Relaxed crystal structures

PbAl(OH)2F3 (P-1), relaxed in r2SCAN+rVV10:
{"group": "P-1", "cell": {"a": 5.047, "b": 6.153, "c": 6.784, "alpha": 104.52, "beta": 90.45, "gamma": 107.56}, "sites": [["Pb", "2i", 0.2034, 0.3164, 0.1913], ["Al", "2i", 0.1623, 0.1884, 0.6726], ["O", "2i", 0.0975, 0.8573, 0.5501], ["O", "2i", 0.0996, 0.8962, 0.1417], ["H", "2i", 0.2668, 0.8116, 0.5286], ["H", "2i", 0.2735, 0.8576, 0.1435], ["F", "2i", 0.2016, 0.4966, 0.773], ["F", "2i", 0.4233, 0.2001, 0.8625], ["F", "2i", 0.4388, 0.259, 0.5071]]}

(H3O)AlF4 (C2/m), relaxed in r2SCAN+rVV10:
{"group": "C2/m", "cell": {"a": 7.089, "b": 7.062, "c": 6.836, "beta": 100.27}, "sites": [["Al", "4e", 0.25, 0.25, 0], ["O", "4i", 0.1718, 0, 0.4156], ["H", "4i", 0.192, 0, 0.5612], ["H", "8j", 0.2229, 0.12, 0.3596], ["F", "4g", 0, 0.2018, 0], ["F", "4i", 0.3024, 0, 0.0419], ["F", "8j", 0.2146, 0.2166, 0.7365]]}

AlF3·H2O (Cm), relaxed in r2SCAN+rVV10:
{"group": "Cm", "cell": {"a": 7.254, "b": 7.081, "c": 5.623, "beta": 109.1}, "sites": [["Al", "4b", 0.25, 0.2496, 0], ["F", "4b", 0.0032, 0.217, 0.0126], ["F", "2a", 0.2966, 0, 0.0568], ["F", "2a", 0.7043, 0, 0.939], ["F", "4b", 0.1716, 0.2072, 0.6721], ["O", "4b", 0.3316, 0.2923, 0.3465], ["H", "4b", 0.258, 0.2578, 0.4591], ["H", "4b", 0.4676, 0.3004, 0.4579]]}

(H3O)AlF4 (P21), relaxed in r2SCAN+rVV10:
{"group": "P2_1", "cell": {"a": 5.024, "b": 4.863, "c": 6.999, "beta": 100.95}, "sites": [["Al", "2a", 0.2509, 0, -0.0025], ["F", "2a", 0.3303, 0.0763, 0.2503], ["F", "2a", 0.1585, 0.9231, 0.7422], ["F", "2a", 0.0345, 0.2992, 0.9532], ["F", "2a", 0.5387, 0.1963, 0.9569], ["O", "2a", 0.2613, 0.6779, 0.44], ["H", "2a", 0.2966, 0.852, 0.3594], ["H", "2a", 0.0963, 0.579, 0.3703], ["H", "2a", 0.2397, 0.7412, 0.5715]]}
